Relaxed structures from a DFT study of these cases:
- the reaction Cu(HCOO)* + Cl* + HCOOH(g) → Cu(HCOO)2* + HCl(g) at a top Cu atom (originally bonded to 4 Cl) on CuCl2(001)
- the reaction Cu(HCOO)2* → Cu vacancy + Cu(HCOO)2(g) at a top Cu atom (originally bonded to 4 Cl) on CuCl2(001)
- the reaction Cu* + 2 Cl* → Cu vacancy + CuCl2(g) at a top Cu atom (originally bonded to 4 Cl) on CuCl2(001)
- the reaction Cu* + 2 Cl* + 2 HCOOH(g) → Cu vacancy + Cu(HCOO)2(g) + 2 HCl(g) at a top Cu atom (originally bonded to 4 Cl) on CuCl2(001)
- the etch reaction CuCl2(s) + 2 HCOOH(g) → Cu(HCOO)2(g) + 2 HCl(g) of bulk CuCl2 (C2/m)
- a top Cu atom (originally bonded to 4 Cl) carrying 1 HCOO (the surface has 1 Cl fewer) on CuCl2(001)
- a top Cu atom (originally bonded to 4 Cl) carrying 2 HCOO (the surface has 2 Cl fewer) on CuCl2(001)

They can include metastable forms and reference structures, such as a clean host or a free molecule. Learned potentials proposed many of the starting structures, and made any amorphous part.

A slab (C2Cl58Cu30H2O4, net moment 30 μB), relaxed in r2SCAN+rVV10 with the first 30 atoms held:
96
Lattice="13.0369 0 0 -2.5868 12.7777 0 0 0 27.5" pbc="T T F"
Cl 9.778 0.508 6
Cl 6.129 1.36 6
Cl 2.48 2.212 6.001
Cl 11.868 3.064 6
Cl 8.219 3.916 6
Cl 4.57 4.767 6.001
Cl 0.921 5.619 6
Cl 10.309 6.471 6
Cl 6.66 7.323 6.001
Cl 3.011 8.175 6
Cl -0.638 9.027 6
Cl 8.75 9.879 6
Cl 5.101 10.73 6
Cl 1.452 11.582 6
Cl -2.197 12.434 6.001
Cu 4.473 0.582 7.36
Cu 0.824 1.434 7.36
Cu 10.212 2.286 7.36
Cu 6.563 3.138 7.36
Cu 2.914 3.989 7.36
Cu -0.735 4.841 7.36
Cu 8.653 5.693 7.36
Cu 5.004 6.545 7.36
Cu 1.355 7.397 7.36
Cu 10.743 8.249 7.36
Cu 7.094 9.1 7.36
Cu 3.445 9.952 7.36
Cu -0.204 10.804 7.36
Cu 9.184 11.656 7.36
Cu 5.535 12.508 7.36
Cl 12.202 0.659 8.715
Cl 8.554 1.506 8.719
Cl 4.909 2.358 8.72
Cl 1.26 3.212 8.719
Cl 10.644 4.063 8.717
Cl 6.995 4.915 8.721
Cl 3.355 5.765 8.725
Cl -0.303 6.62 8.716
Cl 9.087 7.47 8.715
Cl 5.44 8.319 8.721
Cl 1.794 9.172 8.722
Cl -1.859 10.026 8.716
Cl 7.526 10.879 8.716
Cl 3.882 11.725 8.723
Cl 0.232 12.581 8.718
Cl 1.235 1.135 11.709
Cl 10.569 1.944 11.724
Cl -0.378 4.51 11.723
Cl 9.025 5.361 11.735
Cl 1.663 7.094 11.718
Cl 11.116 7.945 11.697
Cl 7.521 8.758 11.673
Cl 0.2 10.507 11.723
Cl 9.603 11.354 11.665
Cl 4.867 0.289 11.773
Cl 6.93 2.838 11.775
Cl 3.316 3.756 11.802
Cl 5.896 12.15 11.76
Cl 3.892 9.532 11.89
Cl 5.367 6.326 12.064
Cu 12.605 0.331 13.044
Cu 7.945 10.574 12.988
Cu 8.925 1.157 13.099
Cu 5.294 2.06 13.149
Cu 1.642 2.883 13.098
Cu 11.021 3.712 13.09
Cu 3.526 5.59 13.14
Cu 0.021 6.3 13.076
Cu 9.526 7.122 13.092
Cu 2.105 8.851 13.119
Cu -1.465 9.717 13.068
Cu 0.624 12.277 13.104
Cu 7.404 4.586 13.151
Cu 4.317 11.328 13.209
Cu 6.105 8.095 13.286
O 6.456 9.921 14.072
Cl -0.031 2.079 14.429
O 3.311 7.111 14.352
Cl 0.36 8.126 14.412
Cl 9.89 8.95 14.418
Cl -1.056 11.5 14.432
Cl 8.366 12.324 14.41
Cl 7.292 0.385 14.484
Cl 3.627 1.272 14.483
Cl 9.389 2.92 14.464
Cl 5.761 3.814 14.534
Cl 1.965 4.617 14.498
Cl 11.45 5.489 14.457
Cl 8.004 6.292 14.543
Cl 2.574 10.6 14.503
O 5.374 7.671 15.003
C 4.156 7.503 15.208
C 6.491 10.067 15.422
H 7.479 9.869 15.862
O 5.527 10.387 16.052
H 3.783 7.731 16.217

A slab (C2Cl58Cu30H2O4, net moment 30 μB), relaxed in r2SCAN+rVV10 with the first 30 atoms held:
96
Lattice="13.0369 0 0 -2.5868 12.7777 0 0 0 27.5" pbc="T T F"
Cl 9.778 0.508 6
Cl 6.129 1.36 6
Cl 2.48 2.212 6.001
Cl 11.868 3.064 6
Cl 8.219 3.916 6
Cl 4.57 4.767 6.001
Cl 0.921 5.619 6
Cl 10.309 6.471 6
Cl 6.66 7.323 6.001
Cl 3.011 8.175 6
Cl -0.638 9.027 6
Cl 8.75 9.879 6
Cl 5.101 10.73 6
Cl 1.452 11.582 6
Cl -2.197 12.434 6.001
Cu 4.473 0.582 7.36
Cu 0.824 1.434 7.36
Cu 10.212 2.286 7.36
Cu 6.563 3.138 7.36
Cu 2.914 3.989 7.36
Cu -0.735 4.841 7.36
Cu 8.653 5.693 7.36
Cu 5.004 6.545 7.36
Cu 1.355 7.397 7.36
Cu 10.743 8.249 7.36
Cu 7.094 9.1 7.36
Cu 3.445 9.952 7.36
Cu -0.204 10.804 7.36
Cu 9.184 11.656 7.36
Cu 5.535 12.508 7.36
Cl 12.205 0.656 8.719
Cl 8.556 1.508 8.718
Cl 4.908 2.358 8.72
Cl 1.261 3.21 8.721
Cl 10.646 4.063 8.718
Cl 6.998 4.914 8.719
Cl 3.349 5.766 8.719
Cl -0.301 6.619 8.718
Cl 9.088 7.47 8.718
Cl 5.435 8.324 8.715
Cl 1.789 9.175 8.719
Cl -1.859 10.026 8.719
Cl 7.526 10.88 8.717
Cl 3.878 11.731 8.718
Cl 0.232 12.58 8.72
Cl 10.592 1.979 11.741
Cl -0.356 4.531 11.741
Cl 5.41 6.249 11.747
Cl 1.744 7.083 11.729
Cl 7.464 8.757 11.695
Cl 3.864 9.629 11.735
Cl 9.539 11.337 11.738
Cl 5.925 12.19 11.733
Cl 4.873 0.243 11.777
Cl 1.222 1.117 11.758
Cl 6.949 2.809 11.76
Cl 3.333 3.704 11.792
Cl 9.036 5.376 11.754
Cl 11.119 7.941 11.769
Cl 0.183 10.482 11.778
Cu 7.817 10.552 13.025
Cu 12.568 0.34 13.089
Cu 8.939 1.203 13.099
Cu 5.263 2.067 13.101
Cu 1.633 2.931 13.098
Cu 11.023 3.76 13.104
Cu 7.362 4.612 13.1
Cu 0.122 6.283 13.123
Cu 9.44 7.166 13.105
Cu 5.781 8.038 13.102
Cu 2.213 8.831 13.092
Cu -1.503 9.721 13.117
Cu 4.24 11.439 13.058
Cu 0.579 12.286 13.105
Cu 3.796 5.512 13.161
O 4.18 7.243 14.078
O 6.366 9.684 14.095
Cl -0.03 2.116 14.448
Cl 2.061 4.716 14.44
Cl 8.293 12.31 14.425
Cl 7.321 0.369 14.475
Cl 3.637 1.259 14.478
Cl 9.369 2.974 14.465
Cl 5.708 3.835 14.462
Cl 11.469 5.534 14.462
Cl 7.768 6.401 14.452
Cl 0.585 8.058 14.483
Cl 9.871 8.939 14.474
Cl 2.705 10.569 14.487
Cl -1.058 11.49 14.478
C 4.01 7.252 15.426
C 6.489 9.655 15.426
H 3.854 8.264 15.817
H 6.955 10.566 15.832
O 3.98 6.261 16.093
O 6.125 8.737 16.11

A slab (C2Cl58Cu30H2O4, net moment 30 μB), relaxed in r2SCAN+rVV10 with the first 30 atoms held:
96
Lattice="13.0369 0 0 -2.5868 12.7777 0 0 0 27.5" pbc="T T F"
Cl 9.778 0.508 6
Cl 6.129 1.36 6
Cl 2.48 2.212 6.001
Cl 11.868 3.064 6
Cl 8.219 3.916 6
Cl 4.57 4.767 6.001
Cl 0.921 5.619 6
Cl 10.309 6.471 6
Cl 6.66 7.323 6.001
Cl 3.011 8.175 6
Cl -0.638 9.027 6
Cl 8.75 9.879 6
Cl 5.101 10.73 6
Cl 1.452 11.582 6
Cl -2.197 12.434 6.001
Cu 4.473 0.582 7.36
Cu 0.824 1.434 7.36
Cu 10.212 2.286 7.36
Cu 6.563 3.138 7.36
Cu 2.914 3.989 7.36
Cu -0.735 4.841 7.36
Cu 8.653 5.693 7.36
Cu 5.004 6.545 7.36
Cu 1.355 7.397 7.36
Cu 10.743 8.249 7.36
Cu 7.094 9.1 7.36
Cu 3.445 9.952 7.36
Cu -0.204 10.804 7.36
Cu 9.184 11.656 7.36
Cu 5.535 12.508 7.36
Cl 12.202 0.658 8.716
Cl 8.554 1.51 8.717
Cl 4.906 2.361 8.719
Cl 1.262 3.21 8.722
Cl 10.646 4.064 8.718
Cl 6.996 4.916 8.722
Cl 3.355 5.762 8.726
Cl -0.297 6.617 8.722
Cl 9.089 7.469 8.718
Cl 5.437 8.319 8.721
Cl 1.788 9.174 8.717
Cl -1.862 10.026 8.717
Cl 7.523 10.88 8.714
Cl 3.874 11.736 8.712
Cl 0.228 12.582 8.716
Cl 4.839 0.272 11.707
Cl 1.212 1.109 11.711
Cl 10.605 1.988 11.715
Cl 7.478 8.725 11.694
Cl 3.787 9.729 11.662
Cl 0.144 10.478 11.729
Cl 9.558 11.312 11.679
Cl 5.939 12.189 11.712
Cl 6.951 2.815 11.755
Cl -0.32 4.537 11.753
Cl 9.03 5.364 11.764
Cl 1.819 7.064 11.822
Cl 11.132 7.905 11.773
Cl 3.343 3.683 11.876
Cl 5.316 6.253 12.084
Cu 12.58 0.303 13.04
Cu 7.878 10.551 12.998
Cu 4.198 11.496 13.006
Cu 8.975 1.184 13.085
Cu 5.295 2.008 13.099
Cu 1.609 2.854 13.114
Cu 11.056 3.753 13.096
Cu 0.15 6.293 13.146
Cu 9.464 7.132 13.13
Cu 5.777 8.199 13.111
Cu 2.216 8.886 13.108
Cu -1.505 9.702 13.096
Cu 0.604 12.244 13.09
Cu 7.41 4.562 13.151
Cu 3.876 5.203 13.508
O 6.471 9.758 14.114
O 4.184 8.191 14.231
Cl -0.06 2.042 14.436
Cl 2.535 10.765 14.389
Cl -1.078 11.484 14.441
Cl 8.323 12.309 14.394
Cl 7.356 0.357 14.465
Cl 3.631 1.234 14.459
Cl 9.415 2.948 14.46
Cl 11.491 5.523 14.468
Cl 7.842 6.332 14.512
Cl 0.601 8.074 14.513
Cl 9.885 8.925 14.475
Cl 5.848 3.653 14.563
Cl 1.952 4.546 14.566
O 4.217 6.159 15.155
C 4.103 7.398 15.222
C 6.572 9.711 15.447
H 6.996 10.634 15.869
O 6.234 8.773 16.119
H 3.888 7.832 16.205

A slab (C2Cl58Cu30H2O4, net moment 30 μB), relaxed in r2SCAN+rVV10 with the first 30 atoms held:
96
Lattice="13.0369 0 0 -2.5868 12.7777 0 0 0 27.5" pbc="T T F"
Cl 9.778 0.508 6
Cl 6.129 1.36 6
Cl 2.48 2.212 6.001
Cl 11.868 3.064 6
Cl 8.219 3.916 6
Cl 4.57 4.767 6.001
Cl 0.921 5.619 6
Cl 10.309 6.471 6
Cl 6.66 7.323 6.001
Cl 3.011 8.175 6
Cl -0.638 9.027 6
Cl 8.75 9.879 6
Cl 5.101 10.73 6
Cl 1.452 11.582 6
Cl -2.197 12.434 6.001
Cu 4.473 0.582 7.36
Cu 0.824 1.434 7.36
Cu 10.212 2.286 7.36
Cu 6.563 3.138 7.36
Cu 2.914 3.989 7.36
Cu -0.735 4.841 7.36
Cu 8.653 5.693 7.36
Cu 5.004 6.545 7.36
Cu 1.355 7.397 7.36
Cu 10.743 8.249 7.36
Cu 7.094 9.1 7.36
Cu 3.445 9.952 7.36
Cu -0.204 10.804 7.36
Cu 9.184 11.656 7.36
Cu 5.535 12.508 7.36
Cl 12.22 0.641 8.733
Cl 8.565 1.506 8.723
Cl 4.915 2.358 8.722
Cl 1.264 3.205 8.724
Cl 10.652 4.061 8.725
Cl 7.007 4.914 8.721
Cl 3.348 5.763 8.721
Cl -0.301 6.618 8.722
Cl 9.089 7.47 8.727
Cl 5.394 8.34 8.67
Cl 1.777 9.181 8.712
Cl -1.857 10.019 8.732
Cl 7.523 10.884 8.716
Cl 3.876 11.74 8.712
Cl 0.236 12.577 8.724
H 8.58 9.383 10.812
O 6.716 8.842 11.299
C 7.902 9.048 11.606
Cl 3.808 9.805 11.632
Cl 5.566 6.194 11.714
Cl 5.049 0.382 11.818
Cl 10.831 2.003 11.828
Cl 3.491 3.693 11.773
Cl -0.162 4.573 11.807
Cl 1.894 7.14 11.76
Cl 6.123 12.257 11.778
Cl 1.406 1.178 11.874
Cl 7.186 2.93 11.855
Cl 9.236 5.542 11.906
Cl 0.354 10.59 11.864
Cl 11.38 8.006 11.97
Cl 9.85 11.394 12.113
Cu 5.632 8.197 12.765
O 8.35 8.878 12.788
Cu 3.945 5.466 13.109
Cu 2.311 8.944 13.099
Cu 4.478 11.453 13.112
Cu 9.159 1.219 13.159
Cu 5.523 2.14 13.187
Cu 1.875 2.969 13.188
Cu 11.247 3.781 13.185
Cu 0.305 6.333 13.177
Cu 0.856 12.357 13.221
Cu 12.84 0.478 13.325
Cu 7.627 4.694 13.265
Cu 9.764 7.217 13.397
Cu -1.126 9.733 13.368
Cu 8.641 10.526 13.846
O 5.949 9.805 13.881
Cl 4.344 7.296 14.396
Cl 7.541 0.4 14.536
Cl 9.591 2.999 14.535
Cl 2.327 4.749 14.522
Cl 2.819 10.687 14.491
Cl 3.892 1.358 14.567
Cl 0.263 2.265 14.618
Cl 5.938 3.906 14.565
Cl 11.741 5.515 14.579
Cl 0.819 8.076 14.57
Cl 8.112 6.38 14.712
Cl -0.712 11.561 14.668
Cl 8.658 12.571 14.782
Cl 10.487 8.847 14.905
C 6.42 9.636 15.054
O 7.596 9.904 15.36
H 5.769 9.245 15.847
